Relaxed structures from a DFT study of CO adsorbed on Ru(0001) precovered with 9.8 O per nm²

They can include metastable forms and reference structures, such as a clean host or a free molecule. Learned potentials proposed many of the starting structures, and made any amorphous part.

A slab (CO11Ru64), relaxed in rev-vdW-DF2 with the first 32 atoms held:
76
Lattice="10.8425 0 0 -5.4212 9.3898 0 0 0 22.5" pbc="T T F"
Ru 0 1.565 6
Ru 2.711 1.565 6
Ru 5.421 1.565 6
Ru 8.132 1.565 6
Ru -1.355 3.912 6
Ru 1.355 3.912 6
Ru 4.066 3.912 6
Ru 6.777 3.912 6
Ru -2.711 6.26 6
Ru 0 6.26 6
Ru 2.711 6.26 6
Ru 5.421 6.26 6
Ru -4.066 8.607 6
Ru -1.355 8.607 6
Ru 1.355 8.607 6
Ru 4.066 8.607 6
Ru 1.355 0.783 8.138
Ru 4.066 0.783 8.138
Ru 6.777 0.783 8.138
Ru 9.487 0.783 8.138
Ru 0 3.13 8.138
Ru 2.711 3.13 8.138
Ru 5.421 3.13 8.138
Ru 8.132 3.13 8.138
Ru -1.355 5.477 8.138
Ru 1.355 5.477 8.138
Ru 4.066 5.477 8.138
Ru 6.777 5.477 8.138
Ru -2.711 7.825 8.138
Ru 0 7.825 8.138
Ru 2.711 7.825 8.138
Ru 5.421 7.825 8.138
Ru -0.025 1.579 10.227
Ru 5.443 1.583 10.229
Ru 1.34 3.901 10.246
Ru 4.079 3.905 10.247
Ru -2.715 6.232 10.229
Ru -0.015 6.258 10.247
Ru 5.434 6.252 10.247
Ru 1.35 8.621 10.247
Ru 4.068 8.626 10.246
Ru 8.131 1.535 10.293
Ru 2.707 1.576 10.299
Ru -1.329 3.928 10.293
Ru 6.748 3.929 10.295
Ru 2.707 6.262 10.342
Ru -4.077 8.605 10.299
Ru -1.343 8.6 10.298
Ru 3.979 0.732 12.445
Ru 6.759 0.793 12.412
Ru 9.502 0.797 12.415
Ru -0.006 3.11 12.415
Ru 5.424 3.111 12.415
Ru 8.134 3.128 12.414
Ru 2.71 3.168 12.4
Ru -1.374 5.487 12.412
Ru 1.347 5.474 12.415
Ru 4.071 5.474 12.41
Ru 6.794 5.484 12.415
Ru 0.032 7.806 12.403
Ru 2.709 7.833 12.414
Ru 5.388 7.806 12.4
Ru -2.711 7.925 12.446
Ru 1.441 0.733 12.454
O 5.385 1.543 13.645
O -2.71 6.301 13.645
O 0.036 1.544 13.65
O 1.344 3.909 13.658
O 4.075 3.909 13.658
O -0.007 6.252 13.661
O 5.429 6.253 13.658
O 1.358 8.617 13.66
O 4.063 8.619 13.657
O -2.708 9.388 13.838
C 8.124 3.119 14.33
O 8.112 3.114 15.478

A slab (CO11Ru64), relaxed in rev-vdW-DF2 with the first 32 atoms held:
76
Lattice="10.8425 0 0 -5.4212 9.3898 0 0 0 22.5" pbc="T T F"
Ru 0 1.565 6
Ru 2.711 1.565 6
Ru 5.421 1.565 6
Ru 8.132 1.565 6
Ru -1.355 3.912 6
Ru 1.355 3.912 6
Ru 4.066 3.912 6
Ru 6.777 3.912 6
Ru -2.711 6.26 6
Ru 0 6.26 6
Ru 2.711 6.26 6
Ru 5.421 6.26 6
Ru -4.066 8.607 6
Ru -1.355 8.607 6
Ru 1.355 8.607 6
Ru 4.066 8.607 6
Ru 1.355 0.783 8.138
Ru 4.066 0.783 8.138
Ru 6.777 0.783 8.138
Ru 9.487 0.783 8.138
Ru 0 3.13 8.138
Ru 2.711 3.13 8.138
Ru 5.421 3.13 8.138
Ru 8.132 3.13 8.138
Ru -1.355 5.477 8.138
Ru 1.355 5.477 8.138
Ru 4.066 5.477 8.138
Ru 6.777 5.477 8.138
Ru -2.711 7.825 8.138
Ru 0 7.825 8.138
Ru 2.711 7.825 8.138
Ru 5.421 7.825 8.138
Ru 5.437 1.565 10.248
Ru -2.718 6.263 10.25
Ru 8.125 1.537 10.268
Ru -0.003 1.551 10.254
Ru 2.689 1.562 10.264
Ru -1.336 3.928 10.254
Ru 1.347 3.904 10.283
Ru 4.071 3.93 10.272
Ru 6.754 3.938 10.289
Ru 5.418 6.247 10.269
Ru -0.006 6.253 10.274
Ru 2.731 6.268 10.254
Ru -4.054 8.621 10.27
Ru -1.377 8.61 10.305
Ru 1.371 8.617 10.252
Ru 4.046 8.61 10.305
Ru 4.04 0.763 12.422
Ru 6.82 0.778 12.413
Ru 9.448 0.787 12.364
Ru 2.711 3.123 12.427
Ru 5.451 3.134 12.412
Ru 8.101 3.119 12.396
Ru -0.022 3.227 12.422
Ru -1.269 5.445 12.419
Ru 1.266 5.414 12.418
Ru 6.791 5.455 12.428
Ru -2.648 7.819 12.435
Ru -0.026 7.85 12.361
Ru 5.401 7.825 12.426
Ru 2.707 7.854 12.431
Ru 1.351 0.789 12.469
Ru 4.061 5.478 12.467
O -0.122 1.596 13.616
O 5.467 1.551 13.626
O -2.627 6.219 13.639
O 2.632 6.264 13.623
O -4.062 8.585 13.644
O 1.295 8.586 13.646
O 2.709 1.578 13.678
O 4.078 3.895 13.652
O 5.436 6.265 13.666
O -0.011 4.694 13.819
C 8.07 3.124 14.31
O 8.051 3.129 15.459

A slab (CO11Ru64), relaxed in rev-vdW-DF2 with the first 32 atoms held:
76
Lattice="10.8425 0 0 -5.4212 9.3898 0 0 0 22.5" pbc="T T F"
Ru 0 1.565 6
Ru 2.711 1.565 6
Ru 5.421 1.565 6
Ru 8.132 1.565 6
Ru -1.355 3.912 6
Ru 1.355 3.912 6
Ru 4.066 3.912 6
Ru 6.777 3.912 6
Ru -2.711 6.26 6
Ru 0 6.26 6
Ru 2.711 6.26 6
Ru 5.421 6.26 6
Ru -4.066 8.607 6
Ru -1.355 8.607 6
Ru 1.355 8.607 6
Ru 4.066 8.607 6
Ru 1.355 0.783 8.138
Ru 4.066 0.783 8.138
Ru 6.777 0.783 8.138
Ru 9.487 0.783 8.138
Ru 0 3.13 8.138
Ru 2.711 3.13 8.138
Ru 5.421 3.13 8.138
Ru 8.132 3.13 8.138
Ru -1.355 5.477 8.138
Ru 1.355 5.477 8.138
Ru 4.066 5.477 8.138
Ru 6.777 5.477 8.138
Ru -2.711 7.825 8.138
Ru 0 7.825 8.138
Ru 2.711 7.825 8.138
Ru 5.421 7.825 8.138
Ru -0.01 1.568 10.24
Ru 5.427 1.572 10.241
Ru -2.712 6.247 10.238
Ru -0.007 6.258 10.248
Ru 5.425 6.255 10.248
Ru 1.351 8.613 10.24
Ru 4.062 8.617 10.24
Ru 8.13 1.548 10.287
Ru 2.707 1.569 10.265
Ru -1.341 3.931 10.291
Ru 1.353 3.905 10.265
Ru 4.065 3.906 10.265
Ru 6.758 3.93 10.291
Ru 2.707 6.26 10.334
Ru -4.083 8.616 10.308
Ru -1.343 8.609 10.305
Ru 1.374 0.735 12.44
Ru 4.048 0.735 12.436
Ru 6.766 0.804 12.401
Ru 9.492 0.808 12.401
Ru -0.031 3.133 12.425
Ru 5.45 3.133 12.426
Ru 8.133 3.134 12.415
Ru -1.375 5.486 12.406
Ru 1.364 5.473 12.425
Ru 4.056 5.475 12.42
Ru 6.796 5.481 12.407
Ru 0.015 7.835 12.396
Ru 2.708 7.83 12.412
Ru 5.403 7.837 12.395
Ru -2.711 7.875 12.375
Ru 2.711 3.153 12.509
O -0.011 6.268 13.639
O 5.434 6.269 13.634
O -2.711 6.352 13.638
O 4.061 8.627 13.649
O 2.713 1.47 13.689
O -0.021 1.56 13.66
O 5.444 1.56 13.661
O 1.295 3.949 13.69
O 4.126 3.952 13.689
O 1.358 8.624 13.652
C 8.142 3.159 14.332
O 8.146 3.172 15.48

A slab (CO11Ru64), relaxed in rev-vdW-DF2 with the first 32 atoms held:
76
Lattice="10.8425 0 0 -5.4212 9.3898 0 0 0 22.5" pbc="T T F"
Ru 0 1.565 6
Ru 2.711 1.565 6
Ru 5.421 1.565 6
Ru 8.132 1.565 6
Ru -1.355 3.912 6
Ru 1.355 3.912 6
Ru 4.066 3.912 6
Ru 6.777 3.912 6
Ru -2.711 6.26 6
Ru 0 6.26 6
Ru 2.711 6.26 6
Ru 5.421 6.26 6
Ru -4.066 8.607 6
Ru -1.355 8.607 6
Ru 1.355 8.607 6
Ru 4.066 8.607 6
Ru 1.355 0.783 8.138
Ru 4.066 0.783 8.138
Ru 6.777 0.783 8.138
Ru 9.487 0.783 8.138
Ru 0 3.13 8.138
Ru 2.711 3.13 8.138
Ru 5.421 3.13 8.138
Ru 8.132 3.13 8.138
Ru -1.355 5.477 8.138
Ru 1.355 5.477 8.138
Ru 4.066 5.477 8.138
Ru 6.777 5.477 8.138
Ru -2.711 7.825 8.138
Ru 0 7.825 8.138
Ru 2.711 7.825 8.138
Ru 5.421 7.825 8.138
Ru 8.117 1.541 10.264
Ru 0.004 1.563 10.255
Ru 2.696 1.559 10.266
Ru 5.435 1.561 10.25
Ru -1.342 3.937 10.264
Ru 1.349 3.915 10.3
Ru 4.068 3.925 10.264
Ru 6.75 3.928 10.274
Ru -2.7 6.25 10.25
Ru -0.012 6.251 10.251
Ru 2.723 6.253 10.265
Ru 5.411 6.252 10.264
Ru -4.068 8.623 10.266
Ru -1.357 8.608 10.34
Ru 1.357 8.622 10.251
Ru 4.06 8.612 10.3
Ru 4.06 0.761 12.436
Ru 6.813 0.782 12.412
Ru 9.444 0.787 12.363
Ru 2.695 3.143 12.429
Ru 5.452 3.127 12.412
Ru 8.122 3.136 12.392
Ru -0.025 3.165 12.363
Ru -1.337 5.446 12.412
Ru 1.329 5.436 12.434
Ru 6.794 5.453 12.412
Ru -2.695 7.841 12.436
Ru -0.011 7.831 12.446
Ru 5.402 7.832 12.429
Ru 2.733 7.868 12.434
Ru 1.346 0.788 12.469
Ru 4.065 5.478 12.463
O -0.123 1.636 13.621
O 5.471 1.557 13.643
O -2.679 6.221 13.643
O 2.689 6.272 13.646
O 2.708 1.583 13.668
O 4.081 3.895 13.652
O -0.015 6.214 13.674
O 5.444 6.256 13.652
O -4.083 8.601 13.668
O 1.388 8.644 13.674
C 8.113 3.144 14.308
O 8.104 3.151 15.457
